Relaxed structures: Ba2LaNbO6

In Ba2LaNbO6, every Ba atom was replaced by Ca or Sr. Each began in the structure of Ba2LaNbO6, and the atoms and the lattice relaxed within its symmetry.

Ba2LaNbO6 (R-3), relaxed in mBEEF (VASP):
{"group": "R-3", "cell": {"a": 6.145, "c": 14.839}, "sites": [["Ba", "6c", 0, 0, 0.2524], ["La", "3a", 0, 0, 0], ["Nb", "3b", 0, 0, 0.5], ["O", "18f", 0.0334, 0.4566, 0.2442]]}

Ba2LaNbO6 (R-3), relaxed in WC (SIESTA):
{"group": "R-3", "cell": {"a": 6.144, "c": 14.661}, "sites": [["Ba", "6c", 0, 0, 0.2533], ["La", "3a", 0, 0, 0], ["Nb", "3b", 0, 0, 0.5], ["O", "18f", 0.0337, 0.4536, 0.2453]]}

Ca2LaNbO6 (R-3), relaxed in PBEsol (our DFT code):
{"group": "R-3", "cell": {"a": 5.896, "c": 14.172}, "sites": [["Ca", "6c", 0, 0, 0.2803], ["La", "3a", 0, 0, 0], ["Nb", "3b", 0, 0, 0.5], ["O", "18f", 0.0225, 0.2821, 0.5846]]}

Ca2LaNbO6 (R-3), relaxed in mBEEF (VASP):
{"group": "R-3", "cell": {"a": 5.945, "c": 14.27}, "sites": [["Ca", "6c", 0, 0, 0.2784], ["La", "3a", 0, 0, 0], ["Nb", "3b", 0, 0, 0.5], ["O", "18f", 0.0293, 0.2834, 0.5836]]}

Ca2LaNbO6 (R-3), relaxed in WC (SIESTA):
{"group": "R-3", "cell": {"a": 5.918, "c": 14.183}, "sites": [["Ca", "6c", 0, 0, 0.2797], ["La", "3a", 0, 0, 0], ["Nb", "3b", 0, 0, 0.5], ["O", "18f", 0.0225, 0.2819, 0.5848]]}

Sr2LaNbO6 (R-3), relaxed in PBEsol (our DFT code):
{"group": "R-3", "cell": {"a": 6.034, "c": 14.248}, "sites": [["La", "3a", 0, 0, 0], ["Nb", "3b", 0, 0, 0.5], ["O", "18f", 0.0425, 0.4273, 0.2487], ["Sr", "6c", 0, 0, 0.2651]]}

Sr2LaNbO6 (R-3), relaxed in mBEEF (VASP):
{"group": "R-3", "cell": {"a": 6.061, "c": 14.404}, "sites": [["La", "3a", 0, 0, 0], ["Nb", "3b", 0, 0, 0.5], ["O", "18f", 0.0411, 0.4315, 0.2475], ["Sr", "6c", 0, 0, 0.2629]]}

Sr2LaNbO6 (R-3), relaxed in WC (SIESTA):
{"group": "R-3", "cell": {"a": 6.057, "c": 14.26}, "sites": [["La", "3a", 0, 0, 0], ["Nb", "3b", 0, 0, 0.5], ["O", "18f", 0.0423, 0.4283, 0.2488], ["Sr", "6c", 0, 0, 0.2647]]}

Sr2LaNbO6 (R-3), held on the lattice of Ba2LaNbO6, relaxed in r2SCAN (our DFT code):
{"group": "R-3", "cell": {"a": 6.159, "c": 14.791}, "sites": [["La", "3a", 0, 0, 0], ["Nb", "3b", 0, 0, 0.5], ["O", "18f", 0.0448, 0.4338, 0.2479], ["Sr", "6c", 0, 0, 0.2684]]}

Sr2LaNbO6 (R-3), held on the lattice of Ba2LaNbO6, relaxed in PBEsol (our DFT code):
{"group": "R-3", "cell": {"a": 6.122, "c": 14.632}, "sites": [["La", "3a", 0, 0, 0], ["Nb", "3b", 0, 0, 0.5], ["O", "18f", 0.0447, 0.4321, 0.2487], ["Sr", "6c", 0, 0, 0.2697]]}

Sr2LaNbO6 (R-3), held on the lattice of Ba2LaNbO6, relaxed in mBEEF (VASP):
{"group": "R-3", "cell": {"a": 6.145, "c": 14.837}, "sites": [["La", "3a", 0, 0, 0], ["Nb", "3b", 0, 0, 0.5], ["O", "18f", 0.043, 0.4358, 0.2473], ["Sr", "6c", 0, 0, 0.2669]]}

Sr2LaNbO6 (R-3), held on the lattice of Ba2LaNbO6, relaxed in WC (SIESTA):
{"group": "R-3", "cell": {"a": 6.143, "c": 14.662}, "sites": [["La", "3a", 0, 0, 0], ["Nb", "3b", 0, 0, 0.5], ["O", "18f", 0.0444, 0.4329, 0.2488], ["Sr", "6c", 0, 0, 0.2694]]}
